Relaxed point defects in Nb3Fe3Si2 (R-3m)

Each is one defect in a periodic cell, named by the atoms that it adds and removes. Nearby atoms may have rearranged, and its site needn't be the most stable one. Unless it was free, the lattice is the bulk crystal's, which may come from another functional.

One Nb vacancy (Fe18Nb17Si12, net moment 0.3 μB), relaxed in r2SCAN:
47
Lattice="-4.8996 -2.8288 7.9407 4.8996 -2.8288 7.9407 0 5.6575 7.9407" pbc="T T T"
Fe -2.45 -1.414 3.97
Fe 2.45 -1.414 3.97
Fe 0 2.829 3.97
Nb 0 0 4.564
Fe -3.704 -2.139 6.036
Fe 3.704 -2.139 6.036
Fe 0 4.277 6.036
Nb 0 0 7.373
Fe 0 -2.829 7.941
Fe -2.45 1.414 7.941
Fe 2.45 1.414 7.941
Nb -2.407 -1.39 8.419
Nb 2.407 -1.39 8.419
Nb 0 2.779 8.419
Si -1.267 -3.468 9.928
Si 1.267 -3.468 9.928
Fe 0 -1.426 9.888
Si -3.637 0.637 9.928
Si 3.637 0.637 9.928
Fe -1.235 0.713 9.888
Fe 1.235 0.713 9.888
Si -2.37 2.831 9.928
Si 2.37 2.831 9.928
Nb -2.541 -1.467 11.421
Nb 2.541 -1.467 11.421
Nb 0 2.934 11.421
Nb 0 0 11.911
Nb 0 -2.934 12.401
Nb -2.541 1.467 12.401
Nb 2.541 1.467 12.401
Si -2.37 -2.831 13.895
Si 2.37 -2.831 13.895
Fe -1.235 -0.713 13.934
Fe 1.235 -0.713 13.934
Si -3.637 -0.637 13.895
Si 3.637 -0.637 13.895
Fe 0 1.426 13.934
Si -1.267 3.468 13.895
Si 1.267 3.468 13.895
Nb 0 -2.779 15.403
Nb -2.407 1.39 15.403
Nb 2.407 1.39 15.403
Nb 0 0 16.449
Fe 0 -4.277 17.786
Fe -3.704 2.139 17.786
Fe 3.704 2.139 17.786
Nb 0 0 19.258

One Fe vacancy (Fe17Nb18Si12, net moment 2.1 μB), relaxed in r2SCAN:
47
Lattice="-4.8996 -2.8288 7.9407 4.8996 -2.8288 7.9407 0 5.6575 7.9407" pbc="T T T"
Fe -1.225 -0.718 2.067
Fe 0.009 1.42 2.067
Fe 2.41 -1.391 3.93
Nb -0.006 0.004 4.593
Fe -3.663 -2.121 5.977
Fe 0.005 4.233 5.977
Nb 0.004 -0.002 7.388
Fe 0.023 -2.823 7.94
Fe 2.456 1.392 7.94
Nb -2.347 -1.353 8.431
Nb 2.426 -1.401 8.442
Nb -0.002 2.709 8.431
Si 1.232 -3.489 9.945
Si -1.322 -3.445 9.912
Fe 0.028 -1.426 9.9
Si -3.643 0.648 9.94
Fe -1.242 0.717 9.915
Fe 1.249 0.689 9.9
Si 3.637 0.678 9.945
Si -2.382 2.831 9.94
Si 2.323 2.867 9.912
Nb -2.537 -1.462 11.417
Nb 2.537 -1.465 11.426
Nb -0.003 2.928 11.417
Fe 2.428 -4.244 11.934
Nb 0.002 -0.001 11.923
Fe 4.889 0.019 11.934
Nb -0.012 -2.931 12.416
Nb -2.53 1.46 12.41
Nb 2.533 1.476 12.416
Si -2.374 -2.842 13.892
Si 2.372 -2.827 13.906
Fe -1.231 -0.732 13.927
Fe 1.234 -0.712 13.945
Si -3.631 -0.647 13.891
Si 3.634 -0.64 13.906
Fe 0.019 1.432 13.927
Si -1.255 3.469 13.891
Si 1.274 3.477 13.892
Nb -0.005 -2.768 15.415
Nb -2.328 1.344 15.353
Nb 2.395 1.389 15.415
Fe 2.443 -1.411 15.892
Nb -4.771 2.754 16.04
Nb 0.005 -0.003 16.478
Nb -0.009 0.005 19.277
Fe -1.206 0.696 21.853

One Si vacancy (Fe18Nb18Si11), relaxed in r2SCAN:
47
Lattice="-4.8996 -2.8288 7.9407 4.8996 -2.8288 7.9407 0 5.6575 7.9407" pbc="T T T"
Fe -1.229 -0.716 2.016
Fe 0.001 1.428 2.011
Nb -0.022 -0.003 4.533
Si 1.287 -2.059 5.98
Nb -0.022 0.003 7.378
Fe 0.011 -2.824 7.939
Fe 2.451 1.349 7.921
Fe -2.441 1.42 7.94
Nb -2.374 -1.379 8.41
Nb 0.006 2.742 8.429
Nb 2.375 -1.375 8.492
Si -1.256 -3.477 9.914
Si 1.263 -3.478 9.928
Fe 0.001 -1.427 9.9
Si -3.636 0.649 9.924
Si 3.643 0.648 9.938
Fe -1.228 0.716 9.895
Fe 1.241 0.721 9.899
Si -2.371 2.829 9.926
Si 2.385 2.829 9.926
Fe 1.241 4.937 9.953
Nb -2.524 -1.454 11.36
Nb 2.526 -1.45 11.441
Nb 0.006 2.916 11.423
Fe -2.449 -4.178 11.93
Fe -4.889 -0.005 11.913
Nb 0.001 -0.001 11.921
Fe -2.441 4.237 11.911
Nb 0.005 -2.907 12.38
Nb -2.528 1.445 12.398
Nb 2.544 1.497 12.423
Fe -1.228 -4.829 13.874
Si 2.377 -2.828 13.896
Si -3.612 -0.769 13.872
Fe -1.228 -0.827 13.918
Fe 1.233 -0.7 13.934
Si 3.649 -0.64 13.898
Fe -4.861 1.378 13.867
Fe 0.039 1.452 13.925
Si -1.25 3.469 13.894
Nb 0.006 -2.75 15.413
Nb -2.355 1.332 15.37
Nb 2.371 1.384 15.395
Nb 0.003 -0.012 16.467
Nb 0.003 0.012 19.267
Fe 1.233 0.701 21.799
Nb 0 0.001 23.812
